Relaxed surfaces of Zr8Ge8AsSb3Te4 (Pm)

Miller indices refer to the conventional cell with roughly a = 7.7 Å, b = 7.7 Å, c = 8.6 Å, beta = 89.2°. A slab's termination, or an adsorbate's site, needn't be the most stable one. Unless it was free, the lattice is the bulk crystal's, which may come from another functional.

A (001) slab with H added as an adsorbate (AsGe8HSb3Te4Zr8), relaxed in RPBE with the first 16 atoms held:
25
Lattice="7.7483 0 0 0 7.7821 0 0 0 21.6605" pbc="T T F"
Te 1.94 1.943 6.049
Te 5.808 1.943 6.049
Sb 1.938 5.843 6.431
Sb 5.81 5.843 6.431
Zr 0 0.048 7.415
Zr 3.874 0.039 7.405
Zr 0 3.834 7.387
Zr 3.874 3.837 7.414
Ge 0 5.833 9.543
Ge 0 1.937 9.577
Ge 3.874 1.941 9.617
Ge 1.938 3.882 9.587
Ge 5.811 3.882 9.587
Ge 3.874 5.828 9.584
Ge 1.933 7.774 9.587
Ge 5.816 7.774 9.587
Zr 1.914 1.938 11.786
Zr 5.834 1.937 11.786
Zr 1.907 5.826 11.758
Zr 5.841 5.827 11.758
As 0.001 7.765 12.634
Sb 3.872 7.757 12.818
Te -0.001 3.891 13.12
Te 3.874 3.884 13.068
H 0.003 7.736 14.173

A (001) slab with H added as an adsorbate (AsGe8HSb3Te4Zr8), relaxed in RPBE with the first 16 atoms held:
25
Lattice="7.7483 0 0 0 7.7821 0 0 0 21.6605" pbc="T T F"
Te 1.94 1.943 6.049
Te 5.808 1.943 6.049
Sb 1.938 5.843 6.431
Sb 5.81 5.843 6.431
Zr 0 0.048 7.415
Zr 3.874 0.039 7.405
Zr 0 3.834 7.387
Zr 3.874 3.837 7.414
Ge 0 5.833 9.543
Ge 0 1.937 9.577
Ge 3.874 1.941 9.617
Ge 1.938 3.882 9.587
Ge 5.811 3.882 9.587
Ge 3.874 5.828 9.584
Ge 1.933 7.774 9.587
Ge 5.816 7.774 9.587
Zr 1.878 1.939 11.781
Zr 5.87 1.939 11.781
Zr 1.884 5.822 11.752
Zr 5.864 5.822 11.752
As 0 7.759 12.44
Sb 3.874 7.763 12.876
Te 0 3.885 13.11
Te 3.874 3.885 13.083
H 3.874 7.743 14.601

A (001) slab with OH added as an adsorbate (AsGe8HOSb3Te4Zr8), relaxed in RPBE with the first 16 atoms held:
26
Lattice="7.7483 0 0 0 7.7821 0 0 0 21.6605" pbc="T T F"
Te 1.94 1.943 6.049
Te 5.808 1.943 6.049
Sb 1.938 5.843 6.431
Sb 5.81 5.843 6.431
Zr 0 0.048 7.415
Zr 3.874 0.039 7.405
Zr 0 3.834 7.387
Zr 3.874 3.837 7.414
Ge 0 5.833 9.543
Ge 0 1.937 9.577
Ge 3.874 1.941 9.617
Ge 1.938 3.882 9.587
Ge 5.811 3.882 9.587
Ge 3.874 5.828 9.584
Ge 1.933 7.774 9.587
Ge 5.816 7.774 9.587
Zr 1.869 1.945 11.785
Zr 5.879 1.945 11.784
Zr 1.871 5.817 11.75
Zr 5.876 5.818 11.75
As 7.746 7.76 12.448
Sb 3.874 7.761 12.777
Te 3.874 3.89 13.102
Te 7.747 3.885 13.13
O 3.865 0.095 14.817
H 3.918 6.977 15.184
